Relaxed surfaces of AlNSi4C4 (Pmn21)

Miller indices refer to the conventional cell with roughly a = 3.1 Å, b = 15.4 Å, c = 4.4 Å. A slab's termination, or an adsorbate's site, needn't be the most stable one. Unless it was free, the lattice is the bulk crystal's, which may come from another functional.

A (010) slab with O added as an adsorbate (8 Al, 32 C, 8 N, 1 O and 32 Si atoms), relaxed in r2SCAN with the first 40 atoms held:
81
Lattice="6.1627 4.3669 0 -6.1627 4.3669 0 0 0 27.7567" pbc="T T F"
N 0 1.04 5.769
N -3.081 5.407 5.769
N 0 5.407 5.769
N 3.081 5.407 5.769
Al -1.541 1.954 5.919
Al 1.541 1.954 5.919
Al -1.541 6.32 5.919
Al 1.541 6.32 5.919
Si 0 0.025 7.213
C -4.622 3.361 7.248
C -1.541 3.361 7.248
C 1.541 3.361 7.248
C 4.622 3.361 7.248
Si -3.081 4.391 7.213
Si 0 4.391 7.213
Si 3.081 4.391 7.213
C 0 1.152 8.767
Si -1.541 2.247 8.792
Si 1.541 2.247 8.792
C -3.081 5.519 8.767
C 0 5.519 8.767
C 3.081 5.519 8.767
Si -1.541 6.614 8.792
Si 1.541 6.614 8.792
Si 0 0.068 10.314
C -4.622 3.343 10.324
C -1.541 3.343 10.324
C 1.541 3.343 10.324
C 4.622 3.343 10.324
Si -3.081 4.435 10.314
Si 0 4.435 10.314
Si 3.081 4.435 10.314
C 0 1.158 11.857
Si -1.541 2.249 11.861
Si 1.541 2.249 11.861
C -3.081 5.525 11.857
C 0 5.525 11.857
C 3.081 5.525 11.857
Si -1.541 6.616 11.861
Si 1.541 6.616 11.861
Si 0.003 0.069 13.408
C -4.622 3.342 13.401
C 1.54 3.342 13.401
C 4.622 3.349 13.394
C -1.541 3.351 13.388
Si -3.085 4.436 13.395
Si 0.003 4.436 13.395
Si 3.078 4.436 13.408
Si -1.541 2.21 14.927
C -3.079 5.54 14.908
C -0.003 5.54 14.908
Si -1.541 6.642 14.95
C 0.006 1.159 14.952
Si 1.537 2.267 14.963
C 3.075 5.526 14.952
Si 1.544 6.634 14.962
C -1.541 3.51 16.245
Si -0.025 0.097 16.543
C -4.644 3.342 16.501
C 1.562 3.343 16.501
C 4.622 3.345 16.493
Si -3.149 4.447 16.469
Si 0.067 4.447 16.469
Si 3.105 4.464 16.543
C -3.116 5.533 17.948
C 0.033 5.533 17.948
Si -1.541 6.501 17.984
C -0.004 1.199 18.079
Si 1.545 2.239 18.098
C 3.083 5.565 18.081
Si 1.535 6.606 18.098
Si -1.542 1.852 18.903
Al -3.136 4.209 19.345
Al 0.053 4.208 19.344
N 1.596 3.279 19.524
N -1.542 7.291 19.456
N 1.483 7.647 19.524
N -1.542 3.43 19.555
Al 3.25 4.112 19.599
Al -0.171 8.479 19.599
O 4.622 5.231 20.317

A (010) slab with O added as an adsorbate (8 Al, 32 C, 8 N, 1 O and 32 Si atoms), relaxed in r2SCAN with the first 40 atoms held:
81
Lattice="6.1627 4.3669 0 -6.1627 4.3669 0 0 0 27.7567" pbc="T T F"
N 0 1.04 5.769
N -3.081 5.407 5.769
N 0 5.407 5.769
N 3.081 5.407 5.769
Al -1.541 1.954 5.919
Al 1.541 1.954 5.919
Al -1.541 6.32 5.919
Al 1.541 6.32 5.919
Si 0 0.025 7.213
C -4.622 3.361 7.248
C -1.541 3.361 7.248
C 1.541 3.361 7.248
C 4.622 3.361 7.248
Si -3.081 4.391 7.213
Si 0 4.391 7.213
Si 3.081 4.391 7.213
C 0 1.152 8.767
Si -1.541 2.247 8.792
Si 1.541 2.247 8.792
C -3.081 5.519 8.767
C 0 5.519 8.767
C 3.081 5.519 8.767
Si -1.541 6.614 8.792
Si 1.541 6.614 8.792
Si 0 0.068 10.314
C -4.622 3.343 10.324
C -1.541 3.343 10.324
C 1.541 3.343 10.324
C 4.622 3.343 10.324
Si -3.081 4.435 10.314
Si 0 4.435 10.314
Si 3.081 4.435 10.314
C 0 1.158 11.857
Si -1.541 2.249 11.861
Si 1.541 2.249 11.861
C -3.081 5.525 11.857
C 0 5.525 11.857
C 3.081 5.525 11.857
Si -1.541 6.616 11.861
Si 1.541 6.616 11.861
Si 0.002 0.065 13.392
C -4.619 3.34 13.394
C -1.544 3.339 13.394
C 1.54 3.344 13.404
C 4.623 3.344 13.404
Si -3.081 4.432 13.388
Si -0.002 4.432 13.392
Si 3.081 4.435 13.414
C -0.005 1.162 14.922
Si 1.543 2.248 14.943
Si -1.54 2.253 14.938
C -3.081 5.529 14.916
C 0.005 5.529 14.921
Si -1.542 6.615 14.943
Si 1.54 6.619 14.938
C 3.082 5.521 14.983
Si -0.021 0.065 16.446
Si -3.081 4.433 16.438
Si 0.021 4.432 16.446
C 1.54 3.315 16.511
C 4.623 3.315 16.511
C -4.633 3.361 16.452
C -1.529 3.361 16.452
Si 3.082 4.409 16.54
C -0.046 1.156 17.978
Si 1.518 2.141 18.031
Si -1.501 2.29 18.012
C -3.082 5.521 17.978
C 0.046 5.523 17.978
Si -1.519 6.506 18.031
Si 1.502 6.657 18.011
C 3.082 5.668 18.06
Al -3.082 4.124 19.32
Al 0.069 4.154 19.344
Al -0.07 8.519 19.344
N -1.496 3.304 19.443
N 1.495 7.67 19.442
N 1.473 3.023 19.543
O 3.084 5.386 19.527
N -1.474 7.388 19.545
Al 3.081 3.716 19.748

A (010) slab (8 Al, 32 C, 8 N and 32 Si atoms), relaxed in r2SCAN with the first 40 atoms held:
80
Lattice="6.1627 4.3669 0 -6.1627 4.3669 0 0 0 27.7567" pbc="T T F"
N 0 1.04 5.769
N -3.081 5.407 5.769
N 0 5.407 5.769
N 3.081 5.407 5.769
Al -1.541 1.954 5.919
Al 1.541 1.954 5.919
Al -1.541 6.32 5.919
Al 1.541 6.32 5.919
Si 0 0.025 7.213
C -4.622 3.361 7.248
C -1.541 3.361 7.248
C 1.541 3.361 7.248
C 4.622 3.361 7.248
Si -3.081 4.391 7.213
Si 0 4.391 7.213
Si 3.081 4.391 7.213
C 0 1.152 8.767
Si -1.541 2.247 8.792
Si 1.541 2.247 8.792
C -3.081 5.519 8.767
C 0 5.519 8.767
C 3.081 5.519 8.767
Si -1.541 6.614 8.792
Si 1.541 6.614 8.792
Si 0 0.068 10.314
C -4.622 3.343 10.324
C -1.541 3.343 10.324
C 1.541 3.343 10.324
C 4.622 3.343 10.324
Si -3.081 4.435 10.314
Si 0 4.435 10.314
Si 3.081 4.435 10.314
C 0 1.158 11.857
Si -1.541 2.249 11.861
Si 1.541 2.249 11.861
C -3.081 5.525 11.857
C 0 5.525 11.857
C 3.081 5.525 11.857
Si -1.541 6.616 11.861
Si 1.541 6.616 11.861
Si 0 0.066 13.396
C -4.622 3.342 13.4
C -1.541 3.342 13.4
C 1.54 3.342 13.4
C 4.622 3.342 13.4
Si -3.081 4.433 13.396
Si 0 4.433 13.396
Si 3.081 4.433 13.396
C 0 1.16 14.933
Si -1.541 2.252 14.943
Si 1.54 2.252 14.943
C -3.082 5.527 14.933
C 0 5.527 14.933
C 3.081 5.527 14.933
Si -1.541 6.619 14.943
Si 1.54 6.619 14.943
Si -0.001 0.064 16.465
C -4.623 3.336 16.49
C -1.541 3.336 16.491
C 1.54 3.336 16.49
C 4.621 3.336 16.49
Si -3.082 4.432 16.466
Si -0.001 4.432 16.466
Si 3.081 4.431 16.466
C -0.001 1.179 18.009
Si -1.542 2.209 18.044
Si 1.54 2.209 18.044
C -3.082 5.545 18.009
C -0.001 5.545 18.009
C 3.081 5.546 18.009
Si -1.541 6.576 18.044
Si 1.54 6.576 18.044
Al -3.082 4.138 19.339
Al -0.001 4.138 19.339
Al 3.08 4.138 19.339
Al -0.001 8.505 19.339
N -1.541 3.224 19.489
N 1.54 3.224 19.488
N -1.542 7.591 19.488
N 1.54 7.592 19.487

A (010) slab with S added as an adsorbate (8 Al, 32 C, 8 N, 1 S and 32 Si atoms), relaxed in r2SCAN with the first 40 atoms held:
81
Lattice="6.1627 4.3669 0 -6.1627 4.3669 0 0 0 27.7567" pbc="T T F"
N 0 1.04 5.769
N -3.081 5.407 5.769
N 0 5.407 5.769
N 3.081 5.407 5.769
Al -1.541 1.954 5.919
Al 1.541 1.954 5.919
Al -1.541 6.32 5.919
Al 1.541 6.32 5.919
Si 0 0.025 7.213
C -4.622 3.361 7.248
C -1.541 3.361 7.248
C 1.541 3.361 7.248
C 4.622 3.361 7.248
Si -3.081 4.391 7.213
Si 0 4.391 7.213
Si 3.081 4.391 7.213
C 0 1.152 8.767
Si -1.541 2.247 8.792
Si 1.541 2.247 8.792
C -3.081 5.519 8.767
C 0 5.519 8.767
C 3.081 5.519 8.767
Si -1.541 6.614 8.792
Si 1.541 6.614 8.792
Si 0 0.068 10.314
C -4.622 3.343 10.324
C -1.541 3.343 10.324
C 1.541 3.343 10.324
C 4.622 3.343 10.324
Si -3.081 4.435 10.314
Si 0 4.435 10.314
Si 3.081 4.435 10.314
C 0 1.158 11.857
Si -1.541 2.249 11.861
Si 1.541 2.249 11.861
C -3.081 5.525 11.857
C 0 5.525 11.857
C 3.081 5.525 11.857
Si -1.541 6.616 11.861
Si 1.541 6.616 11.861
Si 0.001 0.064 13.394
C -4.622 3.341 13.398
C -1.54 3.341 13.399
C 1.541 3.343 13.402
C 4.622 3.341 13.399
Si -3.081 4.431 13.394
Si -0.001 4.434 13.399
Si 3.083 4.434 13.399
C 0.001 1.158 14.932
Si -1.538 2.251 14.942
Si 1.541 2.251 14.939
C -3.081 5.525 14.932
C 0.001 5.526 14.937
C 3.081 5.526 14.937
Si -1.542 6.618 14.942
Si 1.541 6.617 14.94
Si -0.006 0.051 16.458
C -4.621 3.336 16.481
C -1.53 3.338 16.483
C 1.541 3.34 16.496
C 4.613 3.338 16.483
Si -3.074 4.418 16.458
Si -0.002 4.442 16.484
Si 3.085 4.442 16.484
C -0.006 1.157 18.004
Si 1.542 2.139 17.965
Si -1.521 2.231 18.041
C -3.074 5.523 18.004
C -0.009 5.574 18.01
C 3.092 5.574 18.01
Si -1.559 6.598 18.042
Si 1.542 6.589 18.039
N 1.542 3.308 19.271
Al -3.071 4.117 19.342
Al -0.008 8.485 19.343
N -1.513 3.236 19.481
Al -0.034 4.275 19.451
Al 3.117 4.275 19.453
N -1.566 7.605 19.482
N 1.541 7.597 19.485
S 1.541 3.625 21.078

A (010) slab with S added as an adsorbate (8 Al, 32 C, 8 N, 1 S and 32 Si atoms), relaxed in r2SCAN with the first 40 atoms held:
81
Lattice="6.1627 4.3669 0 -6.1627 4.3669 0 0 0 27.7567" pbc="T T F"
N 0 1.04 5.769
N -3.081 5.407 5.769
N 0 5.407 5.769
N 3.081 5.407 5.769
Al -1.541 1.954 5.919
Al 1.541 1.954 5.919
Al -1.541 6.32 5.919
Al 1.541 6.32 5.919
Si 0 0.025 7.213
C -4.622 3.361 7.248
C -1.541 3.361 7.248
C 1.541 3.361 7.248
C 4.622 3.361 7.248
Si -3.081 4.391 7.213
Si 0 4.391 7.213
Si 3.081 4.391 7.213
C 0 1.152 8.767
Si -1.541 2.247 8.792
Si 1.541 2.247 8.792
C -3.081 5.519 8.767
C 0 5.519 8.767
C 3.081 5.519 8.767
Si -1.541 6.614 8.792
Si 1.541 6.614 8.792
Si 0 0.068 10.314
C -4.622 3.343 10.324
C -1.541 3.343 10.324
C 1.541 3.343 10.324
C 4.622 3.343 10.324
Si -3.081 4.435 10.314
Si 0 4.435 10.314
Si 3.081 4.435 10.314
C 0 1.158 11.857
Si -1.541 2.249 11.861
Si 1.541 2.249 11.861
C -3.081 5.525 11.857
C 0 5.525 11.857
C 3.081 5.525 11.857
Si -1.541 6.616 11.861
Si 1.541 6.616 11.861
Si -0.002 0.067 13.396
C -4.622 3.346 13.399
C -1.54 3.342 13.401
C 1.541 3.339 13.4
C 4.622 3.342 13.401
Si -3.079 4.434 13.396
Si 0.001 4.432 13.394
Si 3.081 4.432 13.394
C -0.001 1.159 14.937
Si -1.541 2.25 14.944
C -3.08 5.525 14.937
C 0.001 5.525 14.928
C 3.081 5.525 14.928
Si -1.54 6.617 14.944
Si 1.541 6.611 14.926
Si 1.541 2.256 14.95
Si -0.013 0.062 16.467
C -1.53 3.333 16.492
C 1.541 3.339 16.494
C 4.612 3.332 16.492
C -4.622 3.353 16.481
Si -3.068 4.429 16.467
Si -0.005 4.435 16.472
Si 3.087 4.435 16.472
Si 1.541 6.517 17.911
C 0.021 1.149 18.022
C -3.102 5.516 18.022
C -0.022 5.563 17.984
C 3.104 5.563 17.983
Si -1.504 2.231 18.063
Si 1.541 2.221 18.06
Si -1.577 6.599 18.064
Al -3.02 4.123 19.356
Al -0.059 8.49 19.356
N 1.542 3.204 19.461
N -1.467 3.269 19.501
N 4.549 3.271 19.501
Al 0.092 4.29 19.484
Al 2.99 4.292 19.484
N 1.542 7.464 19.565
S 1.543 6.09 20.773

A (010) slab (8 Al, 32 C, 8 N and 32 Si atoms), relaxed in HSE06+D4 with the first 40 atoms held:
80
Lattice="6.1627 4.3669 0 -6.1627 4.3669 0 0 0 27.7567" pbc="T T F"
N 0 1.04 5.769
N -3.081 5.407 5.769
N 0 5.407 5.769
N 3.081 5.407 5.769
Al -1.541 1.954 5.919
Al 1.541 1.954 5.919
Al -1.541 6.32 5.919
Al 1.541 6.32 5.919
Si 0 0.025 7.213
C -4.622 3.361 7.248
C -1.541 3.361 7.248
C 1.541 3.361 7.248
C 4.622 3.361 7.248
Si -3.081 4.391 7.213
Si 0 4.391 7.213
Si 3.081 4.391 7.213
C 0 1.152 8.767
Si -1.541 2.247 8.792
Si 1.541 2.247 8.792
C -3.081 5.519 8.767
C 0 5.519 8.767
C 3.081 5.519 8.767
Si -1.541 6.614 8.792
Si 1.541 6.614 8.792
Si 0 0.068 10.314
C -4.622 3.343 10.324
C -1.541 3.343 10.324
C 1.541 3.343 10.324
C 4.622 3.343 10.324
Si -3.081 4.435 10.314
Si 0 4.435 10.314
Si 3.081 4.435 10.314
C 0 1.158 11.857
Si -1.541 2.249 11.861
Si 1.541 2.249 11.861
C -3.081 5.525 11.857
C 0 5.525 11.857
C 3.081 5.525 11.857
Si -1.541 6.616 11.861
Si 1.541 6.616 11.861
Si 0 0.062 13.379
C -4.622 3.345 13.385
C -1.541 3.345 13.385
C 1.541 3.345 13.385
C 4.622 3.345 13.385
Si -3.081 4.429 13.379
Si 0 4.429 13.379
Si 3.081 4.429 13.379
C 0 1.162 14.9
Si -1.541 2.248 14.911
Si 1.541 2.248 14.911
C -3.081 5.529 14.9
C 0 5.529 14.9
C 3.081 5.529 14.9
Si -1.541 6.615 14.911
Si 1.541 6.615 14.911
Si 0 0.061 16.417
C -4.622 3.338 16.443
C -1.541 3.338 16.443
C 1.541 3.338 16.443
C 4.622 3.338 16.443
Si -3.081 4.428 16.417
Si 0 4.428 16.417
Si 3.081 4.428 16.417
C 0 1.179 17.949
C -3.081 5.546 17.949
C 0 5.546 17.949
C 3.081 5.546 17.949
Si -1.541 2.205 17.982
Si 1.541 2.205 17.982
Si -1.541 6.572 17.982
Si 1.541 6.572 17.982
Al -3.081 4.131 19.261
Al 0 4.131 19.261
Al 3.081 4.131 19.261
Al 0 8.497 19.261
N -1.541 3.223 19.419
N 1.541 3.223 19.419
N -1.541 7.59 19.419
N 1.541 7.59 19.419

A (010) slab with O added as an adsorbate (8 Al, 32 C, 8 N, 1 O and 32 Si atoms), relaxed in HSE06+D4 with the first 40 atoms held:
81
Lattice="6.1627 4.3669 0 -6.1627 4.3669 0 0 0 27.7567" pbc="T T F"
N 0 1.04 5.769
N -3.081 5.407 5.769
N 0 5.407 5.769
N 3.081 5.407 5.769
Al -1.541 1.954 5.919
Al 1.541 1.954 5.919
Al -1.541 6.32 5.919
Al 1.541 6.32 5.919
Si 0 0.025 7.213
C -4.622 3.361 7.248
C -1.541 3.361 7.248
C 1.541 3.361 7.248
C 4.622 3.361 7.248
Si -3.081 4.391 7.213
Si 0 4.391 7.213
Si 3.081 4.391 7.213
C 0 1.152 8.767
Si -1.541 2.247 8.792
Si 1.541 2.247 8.792
C -3.081 5.519 8.767
C 0 5.519 8.767
C 3.081 5.519 8.767
Si -1.541 6.614 8.792
Si 1.541 6.614 8.792
Si 0 0.068 10.314
C -4.622 3.343 10.324
C -1.541 3.343 10.324
C 1.541 3.343 10.324
C 4.622 3.343 10.324
Si -3.081 4.435 10.314
Si 0 4.435 10.314
Si 3.081 4.435 10.314
C 0 1.158 11.857
Si -1.541 2.249 11.861
Si 1.541 2.249 11.861
C -3.081 5.525 11.857
C 0 5.525 11.857
C 3.081 5.525 11.857
Si -1.541 6.616 11.861
Si 1.541 6.616 11.861
Si 0.002 0.063 13.375
C -4.618 3.342 13.379
C -1.544 3.342 13.379
C 1.54 3.347 13.389
C 4.623 3.347 13.389
Si -3.081 4.429 13.371
Si -0.002 4.43 13.375
Si 3.081 4.433 13.399
C -0.005 1.164 14.89
Si -1.54 2.249 14.907
Si 1.543 2.246 14.912
C -3.081 5.531 14.885
C 0.005 5.531 14.89
Si -1.543 6.613 14.912
Si 1.54 6.616 14.907
C 3.081 5.522 14.955
Si -0.021 0.062 16.399
C -4.634 3.363 16.405
C -1.529 3.363 16.405
Si -3.081 4.431 16.392
Si 0.021 4.429 16.399
C 1.54 3.316 16.467
C 4.623 3.316 16.467
Si 3.081 4.407 16.499
C -0.046 1.156 17.921
Si -1.504 2.285 17.949
C -3.081 5.522 17.922
C 0.046 5.523 17.921
Si 1.504 6.652 17.949
Si 1.518 2.137 17.97
C 3.081 5.66 18.006
Si -1.518 6.504 17.97
Al -3.081 4.116 19.246
Al 0.067 4.143 19.267
Al -0.067 8.509 19.267
N -1.498 3.3 19.374
N 1.498 7.666 19.374
N 1.474 3.024 19.475
O 3.082 5.382 19.453
N -1.474 7.391 19.475
Al 3.081 3.714 19.667

A (010) slab with S added as an adsorbate (8 Al, 32 C, 8 N, 1 S and 32 Si atoms), relaxed in HSE06+D4 with the first 40 atoms held:
81
Lattice="6.1627 4.3669 0 -6.1627 4.3669 0 0 0 27.7567" pbc="T T F"
N 0 1.04 5.769
N -3.081 5.407 5.769
N 0 5.407 5.769
N 3.081 5.407 5.769
Al -1.541 1.954 5.919
Al 1.541 1.954 5.919
Al -1.541 6.32 5.919
Al 1.541 6.32 5.919
Si 0 0.025 7.213
C -4.622 3.361 7.248
C -1.541 3.361 7.248
C 1.541 3.361 7.248
C 4.622 3.361 7.248
Si -3.081 4.391 7.213
Si 0 4.391 7.213
Si 3.081 4.391 7.213
C 0 1.152 8.767
Si -1.541 2.247 8.792
Si 1.541 2.247 8.792
C -3.081 5.519 8.767
C 0 5.519 8.767
C 3.081 5.519 8.767
Si -1.541 6.614 8.792
Si 1.541 6.614 8.792
Si 0 0.068 10.314
C -4.622 3.343 10.324
C -1.541 3.343 10.324
C 1.541 3.343 10.324
C 4.622 3.343 10.324
Si -3.081 4.435 10.314
Si 0 4.435 10.314
Si 3.081 4.435 10.314
C 0 1.158 11.857
Si -1.541 2.249 11.861
Si 1.541 2.249 11.861
C -3.081 5.525 11.857
C 0 5.525 11.857
C 3.081 5.525 11.857
Si -1.541 6.616 11.861
Si 1.541 6.616 11.861
Si -0.002 0.065 13.38
C -4.622 3.349 13.384
C -1.541 3.344 13.385
C 1.541 3.342 13.385
C 4.622 3.344 13.385
Si -3.079 4.432 13.38
Si 0.001 4.43 13.378
Si 3.081 4.43 13.378
C -0.002 1.161 14.906
Si -1.542 2.248 14.914
Si 1.541 2.254 14.92
C -3.08 5.528 14.906
C 0.001 5.527 14.897
C 3.08 5.527 14.897
Si -1.539 6.615 14.914
Si 1.541 6.609 14.897
Si -0.013 0.061 16.421
C -1.531 3.334 16.447
C 4.612 3.334 16.447
C -4.622 3.355 16.438
Si -3.068 4.428 16.421
Si -0.006 4.433 16.426
Si 3.087 4.433 16.426
C 1.541 3.342 16.45
C -0.025 5.565 17.924
C 3.107 5.565 17.924
Si 1.541 6.512 17.855
C 0.022 1.15 17.966
Si -1.502 2.23 18.005
Si 1.541 2.22 18.001
C -3.104 5.517 17.966
Si -1.579 6.597 18.005
Al -3.022 4.111 19.277
Al -0.059 8.478 19.277
N 1.541 3.205 19.399
N -1.468 3.27 19.433
N 4.549 3.27 19.433
Al 0.091 4.284 19.409
Al 2.99 4.284 19.409
N 1.541 7.455 19.494
S 1.541 6.093 20.683
